Relaxed structures: Fm-3m RbCl(100) on Pmc21 ScAlN2(010) [wurtzite (10-10)]

3 cells of RbCl(100) on 4 of ScAlN2(010), with [001] along [100]; the film is strained by +1.4% and +0.4% in the plane and +0.1% along its normal. The learned potential PET-MAD placed the film on the substrate, for up to three pairs of terminations. DFT then relaxed up to 6 Å on each side of the interface, with the rest of the substrate held and the rest of the film rigid, and the same atoms of each slab alone.

The interface (32 Al, 18 Cl, 64 N, 18 Rb and 32 Sc atoms), relaxed in r2SCAN+rVV10:
164
Lattice="-6.6435 0 0 -3.3217 -9.8678 0 0 0 53.76" pbc="T T F"
Sc -6.649 -4.965 6.735
Sc -3.327 -4.965 6.735
Sc -6.649 -0.031 6.735
Sc -3.327 -0.031 6.735
N -6.65 -7.006 6.76
N -3.328 -7.006 6.76
N -6.65 -2.072 6.76
N -3.328 -2.072 6.76
Al -8.311 -7.435 7.597
Al -4.989 -7.435 7.597
Al -4.989 -2.501 7.597
Al -1.668 -2.501 7.597
N -8.311 -9.357 7.742
N -4.989 -9.357 7.742
N -4.989 -4.423 7.742
N -1.667 -4.423 7.742
N -8.31 -6.898 9.412
N -4.988 -6.898 9.412
N -4.988 -1.964 9.412
N -1.666 -1.964 9.412
Al -8.309 -5.023 9.531
Al -4.988 -5.023 9.531
Al -4.988 -0.09 9.531
Al -1.666 -0.09 9.531
N -6.648 -9.559 10.437
N -3.326 -9.559 10.437
N -6.648 -4.625 10.437
N -3.326 -4.625 10.437
Sc -6.647 -7.395 10.484
Sc -3.325 -7.395 10.484
Sc -6.647 -2.461 10.484
Sc -3.325 -2.461 10.484
Sc -6.644 -9.865 12.553
Sc -3.322 -9.865 12.553
N -6.644 -7.093 12.601
N -3.322 -7.093 12.601
Sc -6.644 -4.931 12.553
Sc -3.322 -4.931 12.553
N -6.644 -2.159 12.601
N -3.322 -2.159 12.601
Al -8.304 -7.493 13.528
Al -4.983 -7.493 13.528
Al -4.983 -2.559 13.528
Al -1.661 -2.559 13.528
N -8.304 -9.371 13.647
N -4.983 -9.371 13.647
N -4.983 -4.437 13.647
N -1.661 -4.437 13.647
N -8.304 -6.904 15.299
N -4.983 -6.904 15.299
N -4.983 -1.97 15.299
N -1.661 -1.97 15.299
Al -8.304 -5.026 15.418
Al -4.983 -5.026 15.418
Al -4.983 -0.092 15.418
Al -1.661 -0.092 15.418
N -6.644 -9.56 16.345
N -3.322 -9.56 16.345
N -6.644 -4.626 16.345
N -3.322 -4.626 16.345
Sc -6.644 -7.398 16.393
Sc -3.322 -7.398 16.393
Sc -6.644 -2.464 16.393
Sc -3.322 -2.464 16.393
Sc -6.644 -9.865 18.468
Sc -3.322 -9.865 18.468
N -6.644 -7.093 18.516
N -3.322 -7.093 18.516
Sc -6.644 -4.931 18.468
Sc -3.322 -4.931 18.468
N -6.644 -2.159 18.516
N -3.322 -2.159 18.516
Al -8.304 -7.493 19.444
Al -4.983 -7.493 19.444
Al -4.983 -2.559 19.444
Al -1.661 -2.559 19.444
N -8.304 -9.371 19.562
N -4.983 -9.371 19.562
N -4.983 -4.437 19.562
N -1.661 -4.437 19.562
N -8.304 -6.904 21.215
N -4.983 -6.904 21.215
N -4.983 -1.97 21.215
N -1.661 -1.97 21.215
Al -8.304 -5.026 21.334
Al -4.983 -5.026 21.334
Al -4.983 -0.092 21.334
Al -1.661 -0.092 21.334
N -6.644 -9.56 22.261
N -3.322 -9.56 22.261
Sc -6.644 -7.398 22.309
Sc -3.322 -7.398 22.309
N -6.644 -4.626 22.261
N -3.322 -4.626 22.261
Sc -6.644 -2.464 22.309
Sc -3.322 -2.464 22.309
N -6.655 -7.083 24.419
N -3.309 -7.083 24.418
Sc -6.644 -4.92 24.385
Sc -3.319 -4.92 24.385
N -6.645 -2.16 24.434
N -3.319 -2.16 24.435
Sc -6.63 -0.006 24.373
Sc -3.333 -0.006 24.374
Al -4.981 -7.502 25.282
N -4.981 -9.381 25.414
Al -8.304 -7.489 25.358
Al -4.982 -2.556 25.361
Al -1.66 -2.563 25.364
N -8.304 -9.367 25.47
N -4.981 -4.427 25.456
N -1.66 -4.441 25.475
N -4.981 -6.878 27.033
N -8.304 -6.886 27.171
N -4.982 -1.985 27.154
N -1.659 -1.993 27.169
Al -1.659 -0.079 27.205
Al -8.303 -4.966 27.282
Al -4.981 -4.966 27.259
Al -4.982 -0.06 27.281
N -6.609 -9.482 28.081
N -3.354 -9.482 28.082
Sc -6.573 -7.452 28.092
Sc -3.389 -7.453 28.094
N -6.627 -4.561 28.177
N -3.336 -4.559 28.178
Sc -6.634 -2.474 28.248
Sc -3.33 -2.471 28.246
Cl -4.981 -7.09 30.405
Cl -4.973 -1.3 30.443
Rb -8.3 -5.993 30.535
Rb -1.675 -0.132 30.637
Cl -1.645 -3.052 30.792
Rb -4.972 -4.189 30.874
Cl -8.312 -6.8 33.721
Rb -4.991 -0.356 33.675
Rb -4.99 -6.895 33.944
Cl -4.988 -3.647 34.019
Rb -1.666 -3.456 33.981
Cl -1.67 -0.214 33.954
Rb -8.312 -6.857 37.177
Cl -4.99 -6.857 37.177
Rb -4.99 -3.567 37.177
Cl -1.669 -3.567 37.177
Cl -4.99 -0.278 37.177
Rb -1.669 -0.278 37.177
Cl -8.312 -6.857 40.456
Rb -4.99 -6.857 40.456
Cl -4.99 -3.567 40.456
Rb -1.669 -3.567 40.456
Rb -4.99 -0.278 40.456
Cl -1.669 -0.278 40.456
Cl -4.995 -6.857 43.743
Rb -8.3 -6.848 43.738
Rb -4.978 -3.559 43.738
Cl -1.674 -3.568 43.743
Cl -4.995 -0.278 43.743
Rb -1.657 -0.269 43.738
Cl -8.312 -6.858 47.002
Rb -4.989 -6.856 46.999
Cl -4.99 -3.569 47.002
Rb -1.668 -3.567 46.999
Rb -4.989 -0.278 46.999
Cl -1.668 -0.279 47.002

The strained slab of Fm-3m RbCl(100) alone (18 Cl and 18 Rb atoms), relaxed in r2SCAN+rVV10:
36
Lattice="-6.6435 0 0 -3.3217 -9.8678 0 0 0 30.24" pbc="T T F"
Rb -8.312 -6.853 6.945
Cl -4.991 -6.845 6.944
Cl -1.669 -3.561 6.947
Cl -4.992 -0.272 6.938
Rb -1.67 -0.272 6.949
Rb -4.992 -3.574 6.96
Cl -8.312 -6.853 10.188
Rb -4.988 -6.853 10.193
Cl -4.991 -3.56 10.194
Rb -1.667 -3.57 10.196
Rb -4.988 -0.27 10.194
Cl -1.668 -0.273 10.187
Rb -8.314 -6.86 13.478
Cl -4.992 -6.86 13.478
Rb -4.992 -3.57 13.478
Cl -1.671 -3.57 13.478
Cl -4.992 -0.281 13.478
Rb -1.671 -0.281 13.478
Cl -8.314 -6.86 16.756
Rb -4.992 -6.86 16.756
Cl -4.992 -3.57 16.756
Rb -1.671 -3.57 16.756
Rb -4.992 -0.281 16.756
Cl -1.671 -0.281 16.756
Rb -8.302 -6.851 20.039
Cl -4.997 -6.86 20.044
Rb -4.98 -3.562 20.039
Cl -1.676 -3.571 20.044
Cl -4.997 -0.281 20.044
Rb -1.659 -0.272 20.039
Cl -8.314 -6.861 23.302
Rb -4.991 -6.859 23.3
Cl -4.992 -3.571 23.302
Rb -1.67 -3.57 23.3
Rb -4.991 -0.28 23.3
Cl -1.67 -0.282 23.302
